Relaxed structures from a DFT study of gaseous MoMe(CO)3; name: tricarbonyl(methyl)molybdenum

They can include metastable forms and fragments. An ion may have rearranged or come apart. Learned potentials proposed many of the starting structures.

The neutral form of MoMe(CO)3 (4 C, 3 H, 1 Mo and 3 O atoms, doublet), relaxed in ωB97X-D3(BJ):
11
pbc="F F F"
Mo 0.066 0.046 -0.068
C -1.291 -0.823 1.324
H -2.006 -1.465 0.795
H -0.739 -1.427 2.054
H -1.84 -0.034 1.853
C 1.53 1.261 0.418
O 2.372 1.966 0.746
C -0.463 1.209 -1.558
O -0.814 1.883 -2.416
C 1.254 -0.987 -1.24
O 1.93 -1.628 -1.908

The cation of MoMe(CO)3 (4 C, 3 H, 1 Mo and 3 O atoms, charge +1, singlet), relaxed in ωB97X-D3(BJ):
11
pbc="F F F"
Mo 0.56 -0.502 0.347
C -1.369 -0.595 0.925
H -1.435 -1.686 0.698
H -1.121 -0.437 2.001
H -2.293 -0.09 0.664
C 1.753 1.095 0.686
O 2.371 2.021 0.87
C -0.306 0.862 -0.745
O -0.807 1.654 -1.382
C 1.177 -1.025 -1.504
O 1.469 -1.296 -2.56

The anion of MoMe(CO)3 (4 C, 3 H, 1 Mo and 3 O atoms, charge -1, singlet), relaxed in ωB97X-D3(BJ):
11
pbc="F F F"
Mo 0.041 0.025 -0.044
C -1.387 -0.904 1.444
H -2.134 -1.543 0.952
H -0.861 -1.531 2.178
H -1.94 -0.141 2.011
C 1.509 1.206 0.249
O 2.407 1.932 0.438
C -0.314 1.184 -1.516
O -0.54 1.894 -2.418
C 1.241 -0.805 -1.272
O 1.977 -1.319 -2.022
